Relaxed structures: Pt(001) on Ca-ended CaSnO3(010) (orthorhombic perovskite structure)

The metal film is strained to fit the substrate, and the learned potential PET-MAD placed it. DFT then relaxed the substrate's upper half and the film's two nearest planes, with the rest of the film rigid.

The interface (16 Ca, 48 O, 36 Pt and 16 Sn atoms), relaxed in r2SCAN+rVV10:
116
Lattice="5.4976 5.6703 0 -5.4976 5.6703 0 0 0 34.1329" pbc="T T F"
O 1.015 3.944 5.5
O -3.767 6.779 5.5
O 1.731 6.779 5.5
O 1.015 9.614 5.5
Sn 2.649 2.864 5.933
Sn -5.401 5.699 5.933
Sn 0.097 5.699 5.933
Sn 2.649 8.534 5.933
O -1.174 1.606 6.255
O -1.578 4.441 6.255
O 3.92 4.441 6.255
O -1.174 7.276 6.255
Ca -0.117 3.124 7.794
Ca -2.634 5.959 7.794
Ca 2.863 5.959 7.794
Ca -0.117 8.794 7.794
O 2.163 2.62 7.878
O -4.914 5.455 7.878
O 0.584 5.455 7.878
O 2.163 8.29 7.878
O -1.101 1.672 9.361
O -1.65 4.507 9.361
O 3.848 4.507 9.361
O -1.101 7.342 9.361
Sn -0.001 5.661 9.84
Sn -2.749 8.496 9.84
Sn 2.748 8.496 9.84
Sn -0.001 11.331 9.84
O 1.094 3.978 10.271
O -3.844 6.813 10.271
O 1.653 6.813 10.271
O 1.094 9.649 10.271
Ca 0.078 2.528 11.799
O -2.176 3.053 11.799
Ca -2.827 5.364 11.799
Ca 2.671 5.364 11.799
O -0.573 5.888 11.799
O 4.925 5.888 11.799
Ca 0.078 8.199 11.799
O -2.176 8.723 11.799
O 1.077 3.971 13.35
O -3.829 6.802 13.344
O 1.082 9.636 13.346
O 1.669 6.8 13.353
Sn -2.748 2.834 13.769
Sn 2.746 2.835 13.765
Sn -0.001 5.671 13.773
Sn 0 11.338 13.761
O -1.082 1.696 14.187
O -1.663 4.53 14.201
O 3.833 4.531 14.186
O -1.088 7.363 14.195
O 2.17 2.624 15.727
Ca -0.085 3.155 15.717
O -4.931 5.441 15.726
Ca -2.671 5.984 15.73
Ca 2.82 5.977 15.708
O 2.179 8.278 15.741
Ca -0.067 8.801 15.719
O 0.569 5.46 15.757
O -1.088 1.72 17.245
O -1.673 4.548 17.279
O 3.804 4.526 17.264
O -1.061 7.386 17.28
Sn -2.741 2.827 17.72
Sn 2.74 2.832 17.698
Sn 0.008 5.667 17.743
Sn 5.491 5.665 17.677
O -3.825 6.821 18.064
O 1.103 9.635 18.108
O 1.086 3.98 18.181
O 1.672 6.818 18.2
Ca -2.822 5.353 19.489
Ca 0.024 2.439 19.578
Ca 2.852 5.341 19.564
O 5.021 5.871 19.592
Ca -0.015 8.214 19.559
O -2.136 3.153 19.698
O -0.639 5.978 19.663
O -2.21 8.711 19.692
Pt -0.89 5.833 21.785
Pt -2.49 8.199 21.751
Pt -2.169 3.267 21.867
Pt 1.293 7.324 22.078
Pt 1.52 4.657 22.155
Pt -3.552 5.741 22.283
Pt 3.779 6.128 22.335
Pt -0.069 9.619 22.304
Pt 0.302 2.264 22.423
Pt -1.603 5.896 24.245
Pt -3.495 4.027 24.318
Pt -3.338 7.839 24.28
Pt 0.211 0.308 24.388
Pt -1.612 2.268 24.372
Pt 3.801 4.142 24.383
Pt 2.009 6.066 24.426
Pt 0.08 7.866 24.376
Pt 0.236 4.111 24.454
Pt 0.223 2.244 26.474
Pt -1.609 4.134 26.474
Pt 2.056 4.134 26.474
Pt -3.442 6.024 26.474
Pt 0.223 6.024 26.474
Pt 3.888 6.024 26.474
Pt -1.609 7.914 26.474
Pt 2.056 7.914 26.474
Pt 0.223 9.805 26.474
Pt 0.223 0.354 28.437
Pt -1.609 2.244 28.437
Pt 2.056 2.244 28.437
Pt -3.442 4.134 28.437
Pt 0.223 4.134 28.437
Pt 3.888 4.134 28.437
Pt -1.609 6.024 28.437
Pt 2.056 6.024 28.437
Pt 0.223 7.914 28.437

The strained film alone (36 Pt atoms), relaxed in r2SCAN+rVV10:
36
Lattice="5.4976 5.6703 0 -5.4976 5.6703 0 0 0 34.1329" pbc="T T F"
Pt -1.695 3.433 22.126
Pt 1.944 4.724 22.119
Pt -0.515 5.905 22.088
Pt 1.645 7.49 22.122
Pt 0.75 2.255 22.151
Pt -3.205 5.73 22.191
Pt 4.069 6.325 22.219
Pt -2.004 8.155 22.187
Pt 0.164 9.757 22.272
Pt 0.214 4.14 24.218
Pt 0.301 0.331 24.306
Pt -3.452 4.023 24.314
Pt 3.865 4.2 24.325
Pt 0.123 7.892 24.32
Pt -1.661 5.975 24.445
Pt 2.024 6.06 24.424
Pt -1.557 2.207 24.455
Pt 2.063 2.275 24.454
Pt 0.223 2.244 26.474
Pt -1.609 4.134 26.474
Pt 2.056 4.134 26.474
Pt -3.442 6.024 26.474
Pt 0.223 6.024 26.474
Pt 3.888 6.024 26.474
Pt -1.609 7.914 26.474
Pt 2.056 7.914 26.474
Pt 0.223 9.805 26.474
Pt 0.223 0.354 28.437
Pt -1.609 2.244 28.437
Pt 2.056 2.244 28.437
Pt -3.442 4.134 28.437
Pt 0.223 4.134 28.437
Pt 3.888 4.134 28.437
Pt -1.609 6.024 28.437
Pt 2.056 6.024 28.437
Pt 0.223 7.914 28.437

The substrate's slab alone (16 Ca, 48 O and 16 Sn atoms), relaxed in r2SCAN+rVV10:
80
Lattice="5.4976 5.6703 0 -5.4976 5.6703 0 0 0 34.1329" pbc="T T F"
O 1.015 3.944 5.5
O -3.767 6.779 5.5
O 1.731 6.779 5.5
O 1.015 9.614 5.5
Sn 2.649 2.864 5.933
Sn -5.401 5.699 5.933
Sn 0.097 5.699 5.933
Sn 2.649 8.534 5.933
O -1.174 1.606 6.255
O -1.578 4.441 6.255
O 3.92 4.441 6.255
O -1.174 7.276 6.255
Ca -0.117 3.124 7.794
Ca -2.634 5.959 7.794
Ca 2.863 5.959 7.794
Ca -0.117 8.794 7.794
O 2.163 2.62 7.878
O -4.914 5.455 7.878
O 0.584 5.455 7.878
O 2.163 8.29 7.878
O -1.101 1.672 9.361
O -1.65 4.507 9.361
O 3.848 4.507 9.361
O -1.101 7.342 9.361
Sn -0.001 5.661 9.84
Sn -2.749 8.496 9.84
Sn 2.748 8.496 9.84
Sn -0.001 11.331 9.84
O 1.094 3.978 10.271
O -3.844 6.813 10.271
O 1.653 6.813 10.271
O 1.094 9.649 10.271
Ca 0.078 2.528 11.799
O -2.176 3.053 11.799
Ca -2.827 5.364 11.799
Ca 2.671 5.364 11.799
O -0.573 5.888 11.799
O 4.925 5.888 11.799
Ca 0.078 8.199 11.799
O -2.176 8.723 11.799
O 1.083 3.971 13.341
O -3.832 6.806 13.341
O 1.666 6.806 13.341
O 1.083 9.641 13.341
Sn 2.748 2.834 13.77
Sn -5.498 5.669 13.77
Sn 0 5.669 13.77
Sn 2.748 8.504 13.77
O -1.083 1.696 14.192
O -1.666 4.531 14.192
O 3.832 4.531 14.192
O -1.083 7.366 14.192
O 2.182 2.611 15.737
Ca -0.075 3.144 15.729
O -4.931 5.447 15.737
O 0.566 5.447 15.737
Ca -2.674 5.979 15.729
Ca 2.823 5.979 15.729
O 2.182 8.282 15.737
Ca -0.075 8.814 15.729
O -1.048 1.726 17.289
O -1.702 4.561 17.289
O 3.796 4.561 17.289
O -1.048 7.396 17.289
Sn 2.732 2.818 17.718
Sn -5.481 5.653 17.718
Sn 0.016 5.653 17.718
Sn 2.732 8.488 17.718
O 1.033 3.916 18.106
O -3.782 6.751 18.106
O 1.716 6.751 18.106
O 1.033 9.586 18.106
Ca -0.125 2.473 19.487
Ca -2.624 5.308 19.487
Ca 2.873 5.308 19.487
Ca -0.125 8.143 19.487
O -2.272 3.062 19.669
O -0.477 5.897 19.669
O 5.021 5.897 19.669
O -2.272 8.732 19.669

The strained film alone (36 Pt atoms), relaxed in r2SCAN+rVV10:
36
Lattice="5.4976 5.6703 0 -5.4976 5.6703 0 0 0 34.1329" pbc="T T F"
Pt -0.181 2.333 21.704
Pt -2.014 4.223 21.704
Pt 1.651 4.223 21.704
Pt -3.846 6.113 21.704
Pt -0.181 6.113 21.704
Pt 3.484 6.113 21.704
Pt -2.014 8.003 21.704
Pt 1.651 8.003 21.704
Pt -0.181 9.893 21.704
Pt -0.183 0.441 23.778
Pt -2.016 2.331 23.778
Pt 1.649 2.331 23.778
Pt -3.848 4.221 23.778
Pt -0.183 4.221 23.778
Pt 3.482 4.221 23.778
Pt -2.016 6.111 23.778
Pt 1.649 6.111 23.778
Pt -0.183 8.001 23.778
Pt -0.186 2.329 25.872
Pt -2.018 4.219 25.872
Pt 1.647 4.219 25.872
Pt -3.851 6.109 25.872
Pt -0.186 6.109 25.872
Pt 3.479 6.109 25.872
Pt -2.018 7.999 25.872
Pt 1.647 7.999 25.872
Pt -0.186 9.889 25.872
Pt -0.186 0.439 27.835
Pt -2.018 2.329 27.835
Pt 1.647 2.329 27.835
Pt -3.851 4.219 27.835
Pt -0.186 4.219 27.835
Pt 3.479 4.219 27.835
Pt -2.018 6.109 27.835
Pt 1.647 6.109 27.835
Pt -0.186 7.999 27.835
